Relaxed crystal structures

Hf4SiC2 (Cmcm), relaxed in r2SCAN:
{"group": "Cmcm", "cell": {"a": 3.379, "b": 11.089, "c": 11.523}, "sites": [["Hf", "4a", 0, 0, 0], ["Hf", "4c", 0, 0.4267, 0.25], ["Hf", "8f", 0, 0.2642, 0.6091], ["Si", "4c", 0, 0.1082, 0.25], ["C", "8f", 0, 0.364, 0.0611]]}

Hf4CuSi3 (Pmm2), relaxed in r2SCAN:
{"group": "Pmm2", "cell": {"a": 3.693, "b": 3.713, "c": 9.929}, "sites": [["Hf", "1a", 0, 0, 0], ["Hf", "1b", 0, 0.5, 0.294], ["Hf", "1c", 0.5, 0, 0.4966], ["Hf", "1d", 0.5, 0.5, 0.7949], ["Cu", "1a", 0, 0, 0.7188], ["Si", "1b", 0, 0.5, 0.5738], ["Si", "1c", 0.5, 0, 0.2257], ["Si", "1d", 0.5, 0.5, 0.0665]]}

LuHf5Si4 (Amm2), relaxed in r2SCAN:
{"group": "Amm2", "cell": {"a": 3.724, "b": 9.903, "c": 10.011}, "sites": [["Lu", "2b", 0.5, 0, 0.173], ["Hf", "2b", 0.5, 0, 0.8233], ["Hf", "4e", 0.5, 0.3266, -0.0002], ["Hf", "4d", 0, 0.2519, 0.249], ["Si", "2a", 0, 0, 0.3792], ["Si", "2a", 0, 0, 0.6227], ["Si", "4d", 0, 0.1255, -0.0054]]}

Hf2GaSi (Amm2), relaxed in r2SCAN:
{"group": "Amm2", "cell": {"a": 3.759, "b": 3.783, "c": 9.939}, "sites": [["Hf", "2a", 0, 0, 0.143], ["Hf", "2b", 0.5, 0, 0.8538], ["Ga", "2a", 0, 0, 0.4174], ["Si", "2b", 0.5, 0, 0.5797]]}
